Relaxed structures from a DFT study of the coincidence interface of Ir(111) with N-terminated WC-type TaN(0001)

They can include metastable forms and reference structures, such as a clean host or a free molecule. Learned potentials proposed many of the starting structures, and made any amorphous part.

A slab (Ir61N52Ta39), relaxed in r2SCAN with the first 26 atoms held:
152
Lattice="10.8748 0 0 -5.4374 9.4178 0 0 0 29.7233" pbc="T T F"
Ta 9.202 0.483 22.28
Ta 1.255 1.207 22.28
Ta 4.183 1.932 22.28
Ta 7.11 2.656 22.28
Ta -0.837 3.381 22.28
Ta 2.091 4.105 22.28
Ta 5.019 4.83 22.28
Ta -2.928 5.554 22.28
Ta 0 6.279 22.28
Ta 2.928 7.003 22.28
Ta 5.856 7.727 22.28
Ta -2.091 8.452 22.28
Ta 0.837 9.176 22.28
N 4.601 0.241 23.723
N 7.529 0.966 23.723
N -0.418 1.69 23.723
N 2.51 2.415 23.723
N 5.437 3.139 23.723
N 8.365 3.864 23.723
N 0.418 4.588 23.723
N 3.346 5.313 23.723
N 6.274 6.037 23.723
N -1.673 6.762 23.723
N 1.255 7.486 23.723
N 4.183 8.21 23.723
N -3.764 8.935 23.723
Ir 4.618 1.296 6.939
Ir 0.534 3.661 6.942
Ir 3.249 3.662 6.941
Ir 5.959 3.669 6.948
Ir 1.88 6.008 6.94
Ir 4.594 6.023 6.939
Ir 0.519 8.353 6.948
Ir 3.238 8.363 6.948
Ir 1.898 1.32 6.96
Ir 7.319 1.294 6.968
Ir 10.052 1.308 6.964
Ir 8.673 3.675 6.965
Ir -0.835 6.005 6.961
Ir 7.296 6.019 6.967
Ir -2.192 8.37 6.993
Ir 5.943 8.377 6.97
Ir 0.543 0.535 9.128
Ir 3.259 0.528 9.135
Ir 5.968 0.496 9.122
Ir 8.694 0.514 9.12
Ir -0.836 2.889 9.112
Ir 1.894 2.888 9.129
Ir 4.599 2.864 9.112
Ir 7.313 2.873 9.116
Ir -2.217 5.245 9.126
Ir 0.519 5.24 9.121
Ir 3.228 5.222 9.127
Ir 5.931 5.229 9.135
Ir -3.568 7.596 9.136
Ir -0.839 7.575 9.145
Ir 1.888 7.564 9.13
Ir 4.593 7.581 9.137
Ir 5.958 2.031 11.319
Ir 0.551 2.139 11.327
Ir 8.688 2.098 11.314
Ir 4.564 4.419 11.321
Ir 7.271 4.448 11.322
Ir -0.875 4.492 11.326
Ir 1.853 4.456 11.319
Ir -2.233 6.817 11.337
Ir -0.824 9.118 11.349
Ir 1.929 9.109 11.325
Ir -3.52 9.183 11.334
Ir 4.655 9.176 11.332
Ir 3.266 2.091 11.354
Ir 0.513 6.793 11.371
Ir 3.243 6.754 11.364
Ir 5.934 6.816 11.362
Ir 4.619 1.085 13.525
Ir 7.399 1.215 13.464
Ir -0.742 1.418 13.476
Ir 1.957 1.608 13.538
Ir 5.862 3.497 13.452
Ir 8.571 3.711 13.463
Ir 0.43 3.86 13.479
Ir 4.29 5.71 13.524
Ir 7.046 5.972 13.538
Ir -1.044 6.182 13.534
Ir 0.758 8.225 13.523
Ir 3.495 8.328 13.506
Ir -4.627 8.545 13.547
N 4.533 0.262 15.321
N 2.473 2.389 15.303
N 0.453 4.542 15.324
N 3.378 5.324 15.256
N -1.626 6.789 15.325
N 1.236 7.524 15.323
N -3.777 8.865 15.323
N 7.51 1.013 15.427
N -0.47 1.658 15.423
N 5.479 3.18 15.376
N 8.399 3.817 15.431
N 6.351 6.054 15.395
N 4.135 8.242 15.381
Ta 2.131 4.099 16.445
Ta 1.26 1.181 16.489
Ta 4.177 1.949 16.473
Ta -0.809 3.373 16.533
Ta 5.025 4.863 16.484
Ta -2.884 5.559 16.507
Ta 0.016 6.263 16.478
Ta 2.91 6.996 16.469
Ta 5.841 7.734 16.521
Ta -2.099 8.45 16.488
Ta 0.799 9.188 16.491
Ta 9.182 0.476 16.55
Ta 7.103 2.672 16.556
N 4.6 0.243 17.972
N 7.516 0.967 18.01
N -0.409 1.689 18.005
N 2.523 2.416 17.959
N 5.437 3.153 17.989
N 8.372 3.87 18.011
N 0.431 4.585 17.973
N 3.351 5.321 17.956
N 6.273 6.049 17.991
N -1.67 6.754 17.975
N 1.247 7.479 17.965
N 4.173 8.216 17.997
N -3.765 8.938 17.977
Ta 9.199 0.483 19.401
Ta 1.26 1.209 19.383
Ta 4.183 1.935 19.376
Ta 7.108 2.661 19.401
Ta -0.828 3.383 19.394
Ta 2.097 4.107 19.364
Ta 5.018 4.836 19.38
Ta -2.925 5.557 19.39
Ta 0.003 6.278 19.375
Ta 2.925 7.003 19.373
Ta 5.854 7.73 19.39
Ta -2.09 8.453 19.377
Ta 0.832 9.175 19.384
N 4.598 0.243 20.763
N 7.523 0.964 20.775
N -0.413 1.69 20.773
N 2.512 2.419 20.76
N 5.431 3.143 20.768
N 8.369 3.867 20.775
N 0.428 4.591 20.763
N 3.343 5.313 20.758
N 6.273 6.037 20.769
N -1.668 6.764 20.764
N 1.255 7.484 20.762
N 4.179 8.206 20.77
N -3.761 8.936 20.766

A slab (Ir63N52Ta39), relaxed in r2SCAN with the first 26 atoms held:
154
Lattice="10.8748 0 0 -5.4374 9.4178 0 0 0 29.7233" pbc="T T F"
Ta 9.202 0.483 22.28
Ta 1.255 1.207 22.28
Ta 4.183 1.932 22.28
Ta 7.11 2.656 22.28
Ta -0.837 3.381 22.28
Ta 2.091 4.105 22.28
Ta 5.019 4.83 22.28
Ta -2.928 5.554 22.28
Ta 0 6.279 22.28
Ta 2.928 7.003 22.28
Ta 5.856 7.727 22.28
Ta -2.091 8.452 22.28
Ta 0.837 9.176 22.28
N 4.601 0.241 23.723
N 7.529 0.966 23.723
N -0.418 1.69 23.723
N 2.51 2.415 23.723
N 5.437 3.139 23.723
N 8.365 3.864 23.723
N 0.418 4.588 23.723
N 3.346 5.313 23.723
N 6.274 6.037 23.723
N -1.673 6.762 23.723
N 1.255 7.486 23.723
N 4.183 8.21 23.723
N -3.764 8.935 23.723
Ir -0.258 1.336 6.896
Ir 2.471 1.336 6.899
Ir 5.183 1.339 6.9
Ir 7.897 1.334 6.9
Ir -1.628 3.685 6.902
Ir 1.106 3.683 6.902
Ir 3.822 3.687 6.904
Ir 6.533 3.693 6.9
Ir -2.987 6.042 6.924
Ir -0.251 6.032 6.924
Ir 2.461 6.03 6.902
Ir 5.176 6.04 6.904
Ir -4.333 8.405 6.903
Ir -1.608 8.407 6.921
Ir 1.11 8.39 6.907
Ir 3.828 8.394 6.9
Ir 6.539 0.541 9.072
Ir 9.258 0.549 9.061
Ir 1.105 0.56 9.068
Ir 3.824 0.556 9.08
Ir -0.266 2.909 9.067
Ir 2.467 2.913 9.088
Ir 5.171 2.905 9.088
Ir 7.887 2.904 9.077
Ir 3.827 5.247 9.091
Ir -1.622 5.256 9.078
Ir 1.108 5.253 9.085
Ir 6.536 5.255 9.089
Ir -2.974 7.615 9.075
Ir -0.251 7.61 9.078
Ir 2.472 7.601 9.07
Ir 5.191 7.611 9.074
Ir 3.808 2.134 11.304
Ir 6.509 2.09 11.283
Ir 9.232 2.116 11.28
Ir 1.088 2.157 11.279
Ir -0.279 4.47 11.274
Ir 2.478 4.473 11.314
Ir 5.176 4.456 11.313
Ir 7.859 4.463 11.309
Ir -1.619 6.833 11.259
Ir 1.139 6.797 11.289
Ir 3.862 6.809 11.287
Ir 6.56 6.842 11.283
Ir -2.972 9.228 11.281
Ir -0.248 9.171 11.272
Ir 2.476 9.157 11.277
Ir 5.189 9.2 11.279
Ir 7.845 1.25 13.444
Ir -0.304 1.397 13.445
Ir -0.286 6.047 13.413
Ir -1.588 8.383 13.424
Ir 3.902 8.372 13.446
Ir 5.131 1.195 13.503
Ir 2.425 1.539 13.453
Ir 6.355 3.548 13.469
Ir -1.79 3.681 13.502
Ir 0.977 3.784 13.505
Ir 2.656 5.943 13.477
Ir -2.91 6.106 13.527
Ir 5.345 6.07 13.485
Ir 1.174 8.25 13.496
Ir -4.254 8.522 13.474
N -1.723 6.741 15.248
N 4.643 0.304 15.299
N 2.525 2.332 15.309
N 5.521 3.2 15.298
N 0.466 4.512 15.331
N 3.282 5.357 15.309
N 6.175 6.066 15.338
N 7.609 1.031 15.415
N -0.395 1.622 15.422
N 8.455 3.842 15.394
N 1.238 7.576 15.38
N 4.12 8.25 15.422
N -3.824 8.871 15.393
Ta 1.289 1.179 16.514
Ta 4.205 1.955 16.468
Ta 7.123 2.696 16.519
Ta -0.798 3.375 16.52
Ta 2.112 4.09 16.475
Ta 4.994 4.828 16.476
Ta -2.94 5.562 16.488
Ta -0.012 6.275 16.469
Ta 2.889 7.002 16.511
Ta 5.833 7.714 16.533
Ta -2.076 8.448 16.477
Ta 0.831 9.216 16.512
Ta 9.207 0.488 16.571
N -1.672 6.763 17.942
N 4.61 0.248 17.965
N 7.528 0.978 18.009
N -0.405 1.691 18.012
N 2.526 2.408 17.971
N 5.439 3.155 17.974
N 8.367 3.885 17.993
N 0.42 4.589 17.97
N 3.333 5.306 17.973
N 6.27 6.041 17.978
N 1.239 7.48 17.982
N 4.174 8.206 18.014
N -3.745 8.927 17.991
Ta 9.203 0.485 19.407
Ta 1.265 1.207 19.389
Ta 4.187 1.935 19.372
Ta 7.11 2.665 19.39
Ta -0.832 3.385 19.392
Ta 2.093 4.105 19.374
Ta 5.017 4.832 19.375
Ta -2.928 5.558 19.38
Ta 0 6.279 19.373
Ta 2.922 6.999 19.388
Ta 5.857 7.726 19.394
Ta -2.086 8.454 19.375
Ta 0.835 9.18 19.388
N 4.6 0.245 20.763
N 7.526 0.971 20.774
N -0.411 1.693 20.775
N 2.516 2.417 20.763
N 5.435 3.143 20.763
N 8.367 3.869 20.769
N 0.423 4.591 20.764
N 3.345 5.31 20.763
N 6.273 6.035 20.766
N -1.671 6.763 20.761
N 1.251 7.486 20.766
N 4.181 8.207 20.775
N -3.758 8.934 20.768

A slab (Ir63N52Ta39), relaxed in r2SCAN with the first 26 atoms held:
154
Lattice="10.8748 0 0 -5.4374 9.4178 0 0 0 29.7233" pbc="T T F"
Ta 9.202 0.483 22.28
Ta 1.255 1.207 22.28
Ta 4.183 1.932 22.28
Ta 7.11 2.656 22.28
Ta -0.837 3.381 22.28
Ta 2.091 4.105 22.28
Ta 5.019 4.83 22.28
Ta -2.928 5.554 22.28
Ta 0 6.279 22.28
Ta 2.928 7.003 22.28
Ta 5.856 7.727 22.28
Ta -2.091 8.452 22.28
Ta 0.837 9.176 22.28
N 4.601 0.241 23.723
N 7.529 0.966 23.723
N -0.418 1.69 23.723
N 2.51 2.415 23.723
N 5.437 3.139 23.723
N 8.365 3.864 23.723
N 0.418 4.588 23.723
N 3.346 5.313 23.723
N 6.274 6.037 23.723
N -1.673 6.762 23.723
N 1.255 7.486 23.723
N 4.183 8.21 23.723
N -3.764 8.935 23.723
Ir -0.286 1.316 6.892
Ir 2.443 1.317 6.896
Ir 5.154 1.319 6.897
Ir 7.869 1.314 6.895
Ir -1.656 3.665 6.899
Ir 1.078 3.663 6.898
Ir 3.794 3.667 6.9
Ir 6.504 3.674 6.896
Ir -3.016 6.022 6.919
Ir -0.279 6.012 6.92
Ir 2.433 6.011 6.897
Ir 5.147 6.02 6.899
Ir -4.361 8.385 6.899
Ir -1.637 8.387 6.918
Ir 1.082 8.369 6.901
Ir 3.799 8.375 6.896
Ir 1.078 0.54 9.065
Ir 3.795 0.536 9.078
Ir 6.511 0.52 9.067
Ir 9.23 0.528 9.057
Ir -0.293 2.889 9.065
Ir 2.439 2.892 9.085
Ir 5.143 2.884 9.085
Ir 7.859 2.883 9.072
Ir -1.65 5.235 9.074
Ir 1.08 5.232 9.081
Ir 3.799 5.227 9.087
Ir 6.507 5.235 9.085
Ir -3.003 7.595 9.073
Ir -0.279 7.589 9.074
Ir 2.443 7.581 9.067
Ir 5.163 7.592 9.07
Ir 1.062 2.137 11.278
Ir 3.781 2.112 11.304
Ir 6.482 2.069 11.279
Ir 9.205 2.096 11.277
Ir 5.149 4.436 11.309
Ir 7.831 4.441 11.301
Ir -0.305 4.451 11.271
Ir 2.451 4.453 11.309
Ir -1.645 6.81 11.253
Ir 1.112 6.777 11.288
Ir 3.835 6.791 11.283
Ir 6.53 6.821 11.279
Ir -0.275 9.148 11.27
Ir 2.449 9.138 11.274
Ir -2.998 9.207 11.282
Ir 5.163 9.181 11.276
Ir 7.821 1.234 13.441
Ir -0.326 1.382 13.442
Ir -0.318 6.027 13.421
Ir -1.615 8.352 13.423
Ir 3.878 8.357 13.443
Ir 5.108 1.167 13.499
Ir 2.403 1.524 13.456
Ir 6.33 3.528 13.464
Ir -1.813 3.665 13.494
Ir 0.955 3.77 13.498
Ir 2.635 5.923 13.47
Ir -2.946 6.081 13.502
Ir 5.316 6.051 13.488
Ir 1.152 8.23 13.493
Ir -4.277 8.506 13.477
N -1.71 6.745 15.235
N 4.646 0.31 15.307
N 2.519 2.332 15.307
N 5.516 3.197 15.3
N 0.46 4.504 15.328
N 3.273 5.354 15.307
N 6.177 6.058 15.331
N 7.602 1.026 15.415
N -0.401 1.619 15.42
N 8.453 3.841 15.391
N 1.235 7.574 15.381
N 4.11 8.247 15.419
N -3.826 8.869 15.389
Ta 1.285 1.177 16.512
Ta 4.199 1.956 16.469
Ta 7.122 2.695 16.516
Ta -0.803 3.373 16.521
Ta 2.108 4.088 16.474
Ta 4.992 4.829 16.474
Ta -2.939 5.563 16.482
Ta -0.013 6.272 16.469
Ta 2.887 6.998 16.512
Ta 5.829 7.71 16.527
Ta -2.078 8.446 16.473
Ta 0.829 9.213 16.512
Ta 9.204 0.486 16.57
N -1.674 6.762 17.938
N 4.607 0.246 17.966
N 7.526 0.977 18.009
N -0.407 1.689 18.011
N 2.524 2.407 17.971
N 5.437 3.155 17.972
N 8.365 3.885 17.991
N 0.418 4.588 17.97
N 3.332 5.306 17.973
N 6.267 6.041 17.974
N 1.237 7.478 17.983
N 4.173 8.205 18.012
N -3.747 8.926 17.988
Ta 9.202 0.484 19.406
Ta 1.264 1.206 19.388
Ta 4.185 1.934 19.372
Ta 7.108 2.665 19.389
Ta -0.834 3.384 19.391
Ta 2.092 4.104 19.374
Ta 5.016 4.831 19.374
Ta -2.929 5.557 19.377
Ta -0.002 6.278 19.373
Ta 2.921 6.998 19.388
Ta 5.856 7.725 19.392
Ta -2.088 8.453 19.374
Ta 0.833 9.178 19.388
N 4.599 0.244 20.763
N 7.525 0.97 20.774
N -0.413 1.692 20.775
N 2.514 2.416 20.762
N 5.434 3.143 20.763
N 8.366 3.869 20.768
N 0.421 4.59 20.764
N 3.344 5.309 20.763
N 6.272 6.034 20.765
N -1.672 6.762 20.76
N 1.25 7.485 20.766
N 4.18 8.206 20.775
N -3.759 8.933 20.767

A slab (Ir63N52Ta39), relaxed in r2SCAN with the first 26 atoms held:
154
Lattice="10.8748 0 0 -5.4374 9.4178 0 0 0 29.7233" pbc="T T F"
Ta 4.599 0.283 22.28
Ta 7.527 1.007 22.28
Ta -0.42 1.732 22.28
Ta 2.508 2.456 22.28
Ta 5.435 3.181 22.28
Ta 8.363 3.905 22.28
Ta 0.416 4.63 22.28
Ta 3.344 5.354 22.28
Ta 6.272 6.078 22.28
Ta -1.675 6.803 22.28
Ta 1.253 7.527 22.28
Ta 4.181 8.252 22.28
Ta -3.766 8.976 22.28
N 9.2 0.524 23.723
N 1.253 1.249 23.723
N 4.181 1.973 23.723
N 7.108 2.698 23.723
N -0.839 3.422 23.723
N 2.089 4.147 23.723
N 5.017 4.871 23.723
N -2.93 5.596 23.723
N -0.002 6.32 23.723
N 2.926 7.044 23.723
N 5.854 7.769 23.723
N -2.093 8.493 23.723
N 0.834 9.218 23.723
Ir 0.81 0.203 6.914
Ir 3.526 0.207 6.91
Ir 6.229 0.196 6.931
Ir 8.968 0.198 6.93
Ir -0.548 2.557 6.918
Ir 2.164 2.558 6.914
Ir 4.873 2.562 6.917
Ir 7.597 2.568 6.931
Ir -1.917 4.904 6.911
Ir 0.803 4.906 6.915
Ir 3.515 4.913 6.913
Ir 6.236 4.92 6.91
Ir -3.274 7.265 6.917
Ir -0.564 7.259 6.913
Ir 2.158 7.256 6.918
Ir 4.873 7.269 6.912
Ir 0.808 1.771 9.097
Ir 3.521 1.765 9.094
Ir 6.239 1.777 9.084
Ir 8.962 1.77 9.083
Ir -0.563 4.128 9.094
Ir 2.16 4.126 9.096
Ir 4.878 4.132 9.088
Ir 7.595 4.136 9.085
Ir -1.925 6.481 9.091
Ir 0.797 6.474 9.093
Ir 3.524 6.484 9.093
Ir 6.245 6.487 9.09
Ir -3.271 8.828 9.092
Ir -0.564 8.826 9.087
Ir 2.155 8.833 9.08
Ir 4.889 8.836 9.083
Ir -0.543 1.003 11.295
Ir 2.202 0.976 11.313
Ir 4.89 0.957 11.298
Ir 7.595 0.987 11.287
Ir 0.794 3.337 11.28
Ir 3.526 3.339 11.273
Ir 8.922 3.347 11.297
Ir 6.214 3.352 11.29
Ir -0.582 5.66 11.318
Ir 2.163 5.701 11.284
Ir 4.87 5.741 11.303
Ir 7.573 5.709 11.307
Ir -1.91 8.019 11.318
Ir 0.806 8.025 11.292
Ir -4.609 8.073 11.303
Ir 3.543 8.081 11.29
Ir 7.521 2.562 13.447
Ir 3.553 0.037 13.497
Ir 6.26 0.142 13.45
Ir 0.842 0.336 13.508
Ir 8.982 0.26 13.451
Ir 4.834 2.469 13.505
Ir -0.635 2.647 13.507
Ir 2.19 2.572 13.455
Ir 0.827 4.867 13.507
Ir 6.112 4.911 13.5
Ir -2.095 4.962 13.488
Ir 3.516 4.95 13.468
Ir -0.469 7.15 13.493
Ir 2.258 7.28 13.483
Ir 4.998 7.387 13.469
N 2.069 4.158 15.215
N 1.188 1.173 15.331
N 5.094 4.839 15.302
N -2.834 5.547 15.301
N -0.014 6.439 15.344
N 5.778 7.708 15.312
N -2.089 8.577 15.313
N 9.141 0.465 15.426
N 4.242 2.01 15.368
N 7.211 2.653 15.419
N -0.822 3.344 15.38
N 2.851 7.078 15.387
N 0.837 9.297 15.427
Ta 4.575 0.308 16.516
Ta -0.406 1.701 16.521
Ta 2.496 2.459 16.468
Ta 5.461 3.198 16.511
Ta 8.403 3.917 16.522
Ta 0.424 4.645 16.477
Ta 3.349 5.336 16.472
Ta 6.303 6.065 16.463
Ta -1.69 6.822 16.469
Ta 1.233 7.533 16.538
Ta 4.18 8.207 16.521
Ta -3.775 8.945 16.469
Ta 7.532 1.005 16.572
N 2.092 4.145 17.934
N 9.209 0.514 18.013
N 1.253 1.249 17.969
N 4.164 1.982 17.98
N 7.117 2.704 18.01
N -0.816 3.433 17.987
N 5.024 4.862 17.962
N -2.917 5.601 17.972
N 0.002 6.32 17.977
N 2.93 7.018 17.99
N 5.859 7.749 17.971
N -2.107 8.497 17.972
N 0.826 9.22 18.016
Ta 4.593 0.284 19.389
Ta 7.529 1.007 19.407
Ta -0.413 1.731 19.392
Ta 2.508 2.456 19.373
Ta 5.436 3.182 19.388
Ta 8.371 3.91 19.39
Ta 0.421 4.63 19.377
Ta 3.348 5.349 19.374
Ta 6.276 6.075 19.371
Ta -1.673 6.803 19.374
Ta 1.254 7.523 19.395
Ta 4.187 8.242 19.39
Ta -3.765 8.974 19.373
N 9.205 0.52 20.775
N 1.258 1.246 20.764
N 4.178 1.975 20.766
N 7.111 2.702 20.774
N -0.832 3.424 20.769
N 2.092 4.145 20.761
N 5.02 4.872 20.763
N -2.928 5.599 20.762
N -0.004 6.318 20.766
N 2.929 7.038 20.769
N 5.86 7.764 20.762
N -2.096 8.491 20.762
N 0.831 9.217 20.776

A slab (Ir64N52Ta39), relaxed in r2SCAN with the first 26 atoms held:
155
Lattice="10.8748 0 0 -5.4374 9.4178 0 0 0 29.7233" pbc="T T F"
Ta 4.604 0.276 22.28
Ta 7.531 1.001 22.28
Ta -0.416 1.725 22.28
Ta 2.512 2.45 22.28
Ta 5.44 3.174 22.28
Ta 8.368 3.899 22.28
Ta 0.421 4.623 22.28
Ta 3.349 5.347 22.28
Ta 6.277 6.072 22.28
Ta -1.67 6.796 22.28
Ta 1.257 7.521 22.28
Ta 4.185 8.245 22.28
Ta -3.762 8.97 22.28
N 9.204 0.518 23.723
N 1.257 1.242 23.723
N 4.185 1.967 23.723
N 7.113 2.691 23.723
N -0.834 3.416 23.723
N 2.094 4.14 23.723
N 5.022 4.864 23.723
N -2.925 5.589 23.723
N 0.003 6.313 23.723
N 2.931 7.038 23.723
N 5.858 7.762 23.723
N -2.089 8.487 23.723
N 0.839 9.211 23.723
Ir 0.202 0.761 6.866
Ir 2.931 0.759 6.859
Ir 5.65 0.752 6.868
Ir 8.363 0.755 6.873
Ir -1.149 3.113 6.865
Ir 1.577 3.118 6.868
Ir 4.296 3.121 6.866
Ir 7.009 3.115 6.865
Ir -2.506 5.467 6.865
Ir 0.218 5.466 6.873
Ir 2.933 5.474 6.874
Ir 5.648 5.474 6.873
Ir -3.873 7.825 6.868
Ir -1.144 7.813 6.866
Ir 1.575 7.817 6.874
Ir 4.284 7.822 6.874
Ir 0.21 2.331 9.036
Ir 2.934 2.333 9.024
Ir 5.652 2.329 9.036
Ir 8.364 2.33 9.037
Ir -1.147 4.679 9.037
Ir 7.012 4.686 9.037
Ir -2.508 7.035 9.036
Ir -3.872 9.393 9.024
Ir -1.145 9.387 9.024
Ir 1.575 4.686 9.054
Ir 4.295 4.683 9.053
Ir 0.209 7.034 9.053
Ir 2.931 7.038 9.061
Ir 5.644 7.04 9.054
Ir 1.572 9.387 9.054
Ir 4.288 9.396 9.053
Ir 4.322 1.52 11.206
Ir 1.576 1.584 11.206
Ir 1.562 6.249 11.248
Ir 4.298 6.247 11.248
Ir -2.543 8.592 11.206
Ir 2.932 8.617 11.248
Ir 7.022 1.523 11.258
Ir 9.735 1.572 11.262
Ir 0.223 3.92 11.258
Ir 2.966 3.911 11.259
Ir 5.669 3.878 11.262
Ir 8.368 3.899 11.259
Ir -1.176 6.246 11.262
Ir 6.984 6.252 11.258
Ir 0.205 8.57 11.259
Ir 5.62 8.632 11.259
Ir 2.931 0.759 13.284
Ir 7.039 3.058 13.431
Ir -1.114 3.168 13.431
Ir -2.571 5.47 13.431
Ir 2.947 5.486 13.444
Ir 1.578 7.8 13.444
Ir 4.267 7.828 13.444
Ir 5.688 0.634 13.476
Ir 8.472 0.766 13.484
Ir 0.321 0.898 13.453
Ir 4.355 2.949 13.453
Ir 1.66 3.21 13.476
Ir 5.603 5.374 13.484
Ir 0.153 5.555 13.484
Ir -1.323 7.848 13.453
Ir -3.994 7.851 13.476
N 2.931 7.038 15.192
N 1.143 1.172 15.349
N 4.181 2.101 15.349
N 2.022 4.057 15.313
N 5.966 7.741 15.313
N -1.971 8.423 15.349
N 0.803 9.315 15.313
N 9.128 0.544 15.367
N 7.085 2.783 15.414
N -0.9 3.345 15.414
N 5.082 4.918 15.367
N -2.831 5.567 15.414
N 0.019 6.234 15.367
Ta 4.59 0.308 16.496
Ta 7.502 1.01 16.509
Ta -0.435 1.688 16.534
Ta 2.492 2.422 16.496
Ta 5.417 3.21 16.534
Ta 0.428 4.593 16.509
Ta 3.33 5.349 16.457
Ta 6.299 6.093 16.509
Ta -1.628 6.798 16.534
Ta 1.269 7.536 16.457
Ta 4.193 8.228 16.457
Ta -3.728 8.965 16.496
Ta 8.368 3.899 16.553
N 2.931 7.038 17.923
N 9.201 0.494 17.983
N 1.258 1.227 17.989
N 4.172 1.974 17.989
N 7.106 2.694 18.01
N -0.833 3.408 18.01
N 2.089 4.139 17.964
N 5.003 4.879 17.983
N -2.919 5.594 18.01
N 0.025 6.322 17.983
N 5.861 7.758 17.964
N -2.075 8.495 17.989
N 0.841 9.216 17.964
Ta 4.604 0.278 19.381
Ta 7.53 0.997 19.388
Ta -0.415 1.717 19.393
Ta 2.51 2.449 19.381
Ta 5.433 3.177 19.393
Ta 8.368 3.899 19.403
Ta 0.425 4.624 19.388
Ta 3.346 5.35 19.369
Ta 6.274 6.075 19.388
Ta -1.664 6.801 19.393
Ta 1.261 7.522 19.369
Ta 4.185 8.242 19.369
Ta -3.76 8.969 19.381
N 9.202 0.51 20.766
N 1.259 1.24 20.767
N 4.182 1.967 20.767
N 7.11 2.69 20.774
N -0.831 3.413 20.774
N 2.096 4.141 20.764
N 5.016 4.87 20.766
N -2.925 5.593 20.774
N 0.01 6.315 20.766
N 2.931 7.038 20.757
N 5.856 7.764 20.764
N -2.087 8.489 20.767
N 0.839 9.208 20.764

A slab (Ir60N52Ta39), relaxed in r2SCAN with the first 26 atoms held:
151
Lattice="10.8748 0 0 -5.4374 9.4178 0 0 0 29.7233" pbc="T T F"
Ta 4.639 0.221 22.28
Ta 7.567 0.945 22.28
Ta -0.38 1.67 22.28
Ta 2.548 2.394 22.28
Ta 5.475 3.118 22.28
Ta 8.403 3.843 22.28
Ta 0.456 4.567 22.28
Ta 3.384 5.292 22.28
Ta 6.312 6.016 22.28
Ta -1.635 6.741 22.28
Ta 1.293 7.465 22.28
Ta 4.221 8.19 22.28
Ta -3.726 8.914 22.28
N 9.24 0.462 23.723
N 1.293 1.187 23.723
N 4.221 1.911 23.723
N 7.148 2.635 23.723
N -0.799 3.36 23.723
N 2.129 4.084 23.723
N 5.057 4.809 23.723
N -2.89 5.533 23.723
N 0.038 6.258 23.723
N 2.966 6.982 23.723
N 5.894 7.707 23.723
N -2.053 8.431 23.723
N 0.875 9.156 23.723
Ir 1.848 1.064 6.939
Ir 7.28 1.056 6.947
Ir 10 1.067 6.94
Ir 0.48 3.427 6.934
Ir 3.221 3.39 6.943
Ir 8.637 3.42 6.933
Ir 4.573 5.745 6.945
Ir 4.585 1.048 6.963
Ir 5.927 3.391 6.954
Ir -0.882 5.777 6.958
Ir 1.854 5.773 6.971
Ir 7.289 5.752 6.952
Ir -2.212 8.109 6.978
Ir 0.496 8.13 6.974
Ir 3.203 8.116 6.966
Ir 5.937 8.113 6.953
Ir 0.489 0.266 9.086
Ir 3.21 0.273 9.115
Ir 8.634 0.275 9.119
Ir -0.875 2.639 9.086
Ir 1.849 2.642 9.085
Ir 7.293 2.624 9.14
Ir -2.213 4.985 9.143
Ir 0.485 5.004 9.139
Ir 3.207 4.965 9.106
Ir 5.937 4.958 9.116
Ir -3.577 7.321 9.13
Ir 1.851 7.345 9.142
Ir 4.573 7.314 9.099
Ir 5.935 0.282 9.169
Ir 4.585 2.609 9.153
Ir -0.859 7.336 9.162
Ir 0.509 1.852 11.228
Ir 4.625 8.879 11.239
Ir 3.168 1.876 11.331
Ir 8.7 1.864 11.323
Ir -0.816 4.218 11.31
Ir 1.844 4.233 11.295
Ir 4.535 4.157 11.327
Ir 7.325 4.223 11.318
Ir 3.279 6.509 11.276
Ir 5.937 6.497 11.326
Ir -3.609 8.913 11.315
Ir 5.956 1.877 11.425
Ir -2.199 6.536 11.372
Ir 0.518 6.606 11.394
Ir -0.863 8.94 11.357
Ir 1.893 8.919 11.409
Ir 8.987 0.303 13.422
Ir 1.603 1.103 13.439
Ir -0.669 2.667 13.447
Ir 4.353 1.174 13.528
Ir 7.575 2.844 13.485
Ir 2.819 3.533 13.498
Ir 4.667 5.473 13.524
Ir 7.324 5.725 13.498
Ir 2.645 7.321 13.535
Ir 5.864 8.006 13.456
Ir -2.271 8.195 13.465
Ir 0.382 8.382 13.554
N 4.25 1.901 15.35
N 7.076 2.616 15.327
N -0.751 3.341 15.282
N 2.137 4.059 15.284
N 5.062 4.801 15.342
N -2.909 5.549 15.347
N 9.205 0.395 15.379
N 1.32 1.163 15.395
N 0.001 6.229 15.398
N 2.965 7.004 15.409
N 5.873 7.725 15.416
N -2.139 8.374 15.425
N 0.867 9.123 15.365
Ta 8.423 3.832 16.443
Ta 0.471 4.572 16.437
Ta 4.635 0.198 16.503
Ta 7.54 0.956 16.486
Ta -0.401 1.65 16.479
Ta 2.578 2.4 16.488
Ta 5.475 3.12 16.522
Ta 3.385 5.282 16.487
Ta 6.298 6.002 16.499
Ta -1.598 6.706 16.497
Ta 1.25 7.435 16.491
Ta 4.231 8.19 16.566
Ta -3.746 8.932 16.554
N -0.802 3.358 17.95
N 9.241 0.469 17.991
N 1.292 1.195 17.992
N 4.221 1.91 17.986
N 7.15 2.63 17.974
N 2.142 4.088 17.964
N 5.06 4.815 17.989
N -2.882 5.515 17.973
N 0.042 6.261 18.018
N 2.964 6.978 18
N 5.896 7.707 18.013
N -2.048 8.436 18.007
N 0.86 9.155 17.986
Ta 4.638 0.22 19.39
Ta 7.566 0.947 19.38
Ta -0.381 1.674 19.378
Ta 2.548 2.397 19.38
Ta 5.477 3.118 19.384
Ta 8.404 3.838 19.367
Ta 0.457 4.565 19.369
Ta 3.384 5.291 19.382
Ta 6.315 6.012 19.387
Ta -1.634 6.736 19.389
Ta 1.292 7.463 19.392
Ta 4.219 8.19 19.401
Ta -3.724 8.916 19.4
N 9.238 0.467 20.77
N 1.292 1.192 20.769
N 4.219 1.913 20.769
N 7.151 2.635 20.764
N -0.798 3.362 20.759
N 2.126 4.084 20.762
N 5.057 4.807 20.768
N -2.89 5.526 20.765
N 0.038 6.251 20.768
N 2.964 6.978 20.773
N 5.895 7.703 20.775
N -2.051 8.428 20.774
N 0.876 9.155 20.77
